Relaxed structures from a DFT study of a free-standing 1.11 nm thick (0001) film of MoP (P-6m2); 7 atomic layers, both faces Mo-terminated, with 5.5 F atoms/nm² adsorbed in an ordered layer on the top face

They can include metastable forms, forms that only their symmetry keeps from distorting, and reference structures, such as a clean host or a free molecule. Many lattices were held, and may come from another functional.

A film (1 F, 8 Mo and 6 P atoms), relaxed in PBEsol:
15
Lattice="4.8539 2.8024 0 -1.618 2.8024 0 0 0 24.5" pbc="T T F"
Mo 1.591 2.8 7.58
Mo 4.835 2.805 7.585
P 1.598 0.936 8.977
P 3.208 3.734 8.973
Mo 1.593 2.804 10.637
Mo 4.835 2.806 10.634
P 1.589 0.935 12.217
P 3.219 3.742 12.208
Mo 1.618 2.822 13.806
Mo 4.814 2.795 13.81
P 1.59 0.938 15.364
P 3.22 3.743 15.515
Mo 0.052 0.046 16.887
Mo 1.54 2.78 16.865
F 1.598 0.958 18.247

A film (1 F, 8 Mo and 6 P atoms), relaxed in PBEsol:
15
Lattice="4.8539 2.8024 0 -1.618 2.8024 0 0 0 24.5" pbc="T T F"
Mo 1.607 2.812 7.578
Mo 4.84 2.811 7.574
P 1.604 0.942 8.968
P 3.224 3.746 8.971
Mo 1.602 2.81 10.633
Mo 4.837 2.809 10.627
P 1.614 0.948 12.216
P 3.206 3.736 12.204
Mo 0.005 0.019 13.77
Mo 1.585 2.8 13.826
P 3.253 3.763 15.317
P 1.546 0.909 15.575
Mo 4.622 2.685 16.833
Mo 1.809 2.929 16.883
F 3.171 1.847 18.33

A film (1 F, 8 Mo and 6 P atoms), relaxed in r2SCAN:
15
Lattice="4.8539 2.8024 0 -1.618 2.8024 0 0 0 24.5" pbc="T T F"
Mo 1.604 2.81 7.532
Mo 4.84 2.811 7.528
P 1.603 0.942 8.93
P 3.222 3.745 8.93
Mo 1.602 2.81 10.621
Mo 4.84 2.811 10.61
P 1.614 0.948 12.215
P 3.211 3.738 12.194
Mo 0.001 0.017 13.779
Mo 1.596 2.806 13.837
P 3.261 3.767 15.345
P 1.552 0.912 15.609
Mo 4.628 2.688 16.866
Mo 1.828 2.94 16.926
F 3.122 1.819 18.384

A film (1 F, 8 Mo and 6 P atoms, net moment 0.7 μB), relaxed in r2SCAN:
15
Lattice="4.8539 2.8024 0 -1.618 2.8024 0 0 0 24.5" pbc="T T F"
Mo 1.606 2.812 7.532
Mo 4.842 2.812 7.528
P 1.604 0.943 8.93
P 3.224 3.746 8.93
Mo 1.604 2.81 10.62
Mo 4.842 2.812 10.61
P 1.615 0.949 12.214
P 3.212 3.739 12.194
Mo 0.004 0.018 13.78
Mo 1.598 2.807 13.837
P 3.262 3.768 15.343
P 1.553 0.913 15.607
Mo 4.624 2.686 16.868
Mo 1.83 2.941 16.927
F 3.105 1.809 18.385

A film (1 F, 8 Mo and 6 P atoms), relaxed in PBEsol:
15
Lattice="4.8539 2.8024 0 -1.618 2.8024 0 0 0 24.5" pbc="T T F"
Mo 0.053 0.038 7.585
Mo 1.684 2.848 7.584
P 1.677 0.975 8.973
P 3.295 3.778 8.984
Mo 0.061 0.042 10.638
Mo 1.675 2.843 10.633
P 1.682 0.979 12.219
P 3.289 3.774 12.216
Mo 0.065 0.045 13.796
Mo 1.672 2.841 13.802
P 3.312 3.788 15.428
P 1.653 0.962 15.476
Mo 1.715 2.866 16.838
Mo 0.007 0.011 16.944
F 4.809 2.784 18.833

A film (1 F, 8 Mo and 6 P atoms), relaxed in r2SCAN:
15
Lattice="4.8539 2.8024 0 -1.618 2.8024 0 0 0 24.5" pbc="T T F"
Mo 0.054 0.039 7.538
Mo 1.683 2.847 7.538
P 1.677 0.975 8.936
P 3.296 3.779 8.944
Mo 0.06 0.042 10.623
Mo 1.675 2.843 10.619
P 1.681 0.978 12.219
P 3.289 3.774 12.214
Mo 0.063 0.044 13.809
Mo 1.674 2.842 13.811
P 1.657 0.964 15.514
P 3.31 3.787 15.459
Mo 1.722 2.87 16.877
Mo 0.002 0.009 16.974
F 4.808 2.783 18.874
